Relaxed structures from a DFT study of Cl substituting for Sc at the Σ5 (210)[001] symmetric tilt grain boundary in L12 Al3Sc

They can include metastable forms and reference structures, such as a clean host or a free molecule. Learned potentials proposed many of the starting structures, and made any amorphous part.

A bicrystal and its third vector (Al126ClSc41), relaxed in r2SCAN:
168
Lattice="12.2598 0 0.0007 0 9.1379 0.0074 0.0015 0.0213 26.3158" pbc="T T T"
Al 2.045 1.534 0.214
Al 6.13 1.531 0.212
Al 10.214 1.534 0.214
Sc 0 8.475 0.859
Sc 4.083 8.473 0.86
Sc 8.176 8.473 0.86
Al 2.041 4.01 1.263
Al 6.13 4.006 1.259
Al 10.218 4.01 1.263
Al 0 2.269 1.928
Al 4.085 2.266 1.929
Al 8.175 2.266 1.929
Al 6.13 6.934 2.249
Al 2.039 6.929 2.252
Al 10.22 6.93 2.252
Al 2.041 0.463 2.863
Al 6.13 0.466 2.856
Al 10.218 0.463 2.863
Sc 0 5.027 2.968
Sc 4.085 5.031 2.955
Sc 8.174 5.031 2.956
Al 0 7.799 3.829
Al 4.082 7.801 3.824
Al 8.178 7.801 3.824
Al 2.041 3.203 3.882
Al 6.13 3.203 3.874
Al 10.218 3.203 3.882
Sc 0 1.386 4.756
Sc 4.08 1.387 4.75
Sc 8.179 1.388 4.751
Al 2.038 5.931 4.807
Al 6.13 5.938 4.799
Al 10.221 5.931 4.807
Al 6.13 8.694 5.643
Al 0 4.118 5.702
Al 4.08 4.13 5.675
Al 8.18 4.13 5.676
Al 2.036 8.692 5.666
Al 10.224 8.692 5.666
Al 2.035 2.289 6.599
Al 6.13 2.288 6.575
Al 10.224 2.289 6.6
Sc 0 6.865 6.595
Sc 4.068 6.871 6.588
Sc 8.191 6.871 6.588
Al 4.059 0.458 7.513
Al 8.201 0.459 7.515
Al 6.13 5.072 7.523
Al -0.001 0.451 7.555
Al 2.033 5.029 7.55
Al 10.227 5.029 7.551
Sc 0 3.192 8.449
Sc 4.101 3.209 8.383
Sc 8.158 3.209 8.384
Al 2.002 7.794 8.449
Al 6.13 7.838 8.355
Al 10.257 7.794 8.45
Al 6.13 1.361 9.27
Al 4.059 5.954 9.34
Al 8.2 5.955 9.34
Al 2.032 1.391 9.352
Al 10.228 1.392 9.355
Al 0 5.893 9.392
Al 6.129 4.219 10.238
Al 2.108 4.09 10.348
Al 10.151 4.09 10.348
Sc 3.997 8.703 10.31
Sc 8.265 8.703 10.314
Sc 12.258 8.73 10.451
Al 6.129 6.92 10.834
Al 1.952 6.648 10.984
Al 10.309 6.646 10.984
Al 4.214 2.36 11.091
Al 8.045 2.363 11.093
Al 0.002 2.452 11.222
Al 6.13 0.618 11.894
Al 2.074 1.019 12.101
Al 10.185 1.031 12.109
Sc 4.223 5.524 12.286
Sc 8.036 5.527 12.284
Al 6.122 3.124 12.912
Cl 12.255 4.298 13.153
Al 3.202 3.176 13.3
Al 9.027 3.179 13.315
Al 6.131 7.653 13.339
Al 2.108 7.825 13.265
Al 10.157 7.827 13.263
Sc 0.004 0.594 14.129
Sc 4.191 0.608 14.122
Sc 8.072 0.603 14.124
Al 2.007 5.333 14.187
Al 10.254 5.329 14.183
Al 6.134 5.199 14.434
Al 4.1 6.949 15.078
Al 8.165 6.95 15.078
Al 0.001 7.013 15.068
Al 2.039 2.203 15.368
Al 10.227 2.205 15.363
Al 6.135 2.279 15.411
Sc 0.003 4.173 16.017
Sc 4.03 4.164 16.017
Sc 8.236 4.166 16.023
Al 2.057 8.727 16.017
Al 10.208 8.728 16.017
Al 6.132 8.709 16.053
Al 0.002 1.416 16.97
Al 4.091 1.405 16.996
Al 8.176 1.405 16.996
Al 2.025 5.988 16.964
Al 6.132 5.979 17.012
Al 10.242 5.988 16.963
Al 2.042 3.273 17.908
Al 6.133 3.273 17.932
Al 10.224 3.272 17.908
Sc 0.003 7.828 17.878
Sc 4.083 7.802 17.882
Sc 8.182 7.801 17.882
Al 2.049 0.513 18.779
Al 6.133 0.507 18.786
Al 10.216 0.513 18.78
Al 0.003 5.084 18.799
Al 4.075 5.068 18.801
Al 8.191 5.069 18.803
Sc 0.003 2.347 19.713
Sc 4.087 2.342 19.735
Sc 8.179 2.342 19.735
Al 2.044 6.895 19.716
Al 6.133 6.892 19.72
Al 10.221 6.895 19.716
Al 0.003 8.733 20.617
Al 4.086 8.727 20.624
Al 8.18 8.727 20.624
Al 2.044 4.168 20.666
Al 6.133 4.158 20.673
Al 10.222 4.168 20.666
Al 2.044 1.408 21.511
Al 6.133 1.402 21.515
Al 10.221 1.408 21.511
Sc 0.003 6.003 21.573
Sc 4.09 5.995 21.569
Sc 8.175 5.995 21.57
Al 2.048 7.814 22.435
Al 6.133 7.809 22.442
Al 10.218 7.814 22.435
Al 0.003 3.273 22.488
Al 4.089 3.269 22.494
Al 8.176 3.269 22.494
Sc 0.003 0.5 23.345
Sc 4.09 0.5 23.352
Sc 8.176 0.5 23.352
Al 2.046 5.073 23.46
Al 6.133 5.071 23.462
Al 10.219 5.073 23.46
Al 2.045 2.4 24.065
Al 6.133 2.4 24.066
Al 10.221 2.4 24.065
Al 0.003 6.88 24.393
Al 4.09 6.879 24.391
Al 8.175 6.879 24.391
Al 2.045 8.621 25.051
Al 6.133 8.616 25.054
Al 10.22 8.621 25.051
Sc 0.003 3.949 25.454
Sc 4.086 3.945 25.454
Sc 8.179 3.945 25.454
Al 2.048 6.147 26.105
Al 6.133 6.147 26.108
Al 10.217 6.148 26.105
